Relaxed crystal structures

YHfN2F (P-3m1), relaxed in r2SCAN:
{"group": "P-3m1", "cell": {"a": 3.554, "c": 11.774}, "sites": [["Hf", "2d", "1/3", "2/3", 0.1105], ["Y", "2d", "1/3", "2/3", 0.6594], ["N", "2d", "1/3", "2/3", 0.9255], ["N", "2c", 0, 0, 0.2512], ["F", "2d", "1/3", "2/3", 0.4388]]}

HfNF (Imma), relaxed in r2SCAN:
{"group": "Imma", "cell": {"a": 4.046, "b": 4.176, "c": 10.691}, "sites": [["Hf", "4e", 0, 0.25, 0.8976], ["N", "4e", 0, 0.25, 0.0842], ["F", "4e", 0, 0.25, 0.669]]}

HfNF (I41md), relaxed in r2SCAN:
{"group": "I4_1md", "cell": {"a": 4.067, "c": 10.863}, "sites": [["Hf", "4a", 0, 0, 0], ["N", "4a", 0, 0, 0.182], ["F", "4a", 0, 0, 0.7524]]}

HfNF (C2221), relaxed in r2SCAN:
{"group": "C222_1", "cell": {"a": 3.921, "b": 10.44, "c": 3.831}, "sites": [["Hf", "4b", 0, 0.1664, 0.25], ["N", "4b", 0, 0.7446, 0.25], ["F", "4a", 0.2052, 0, 0]]}
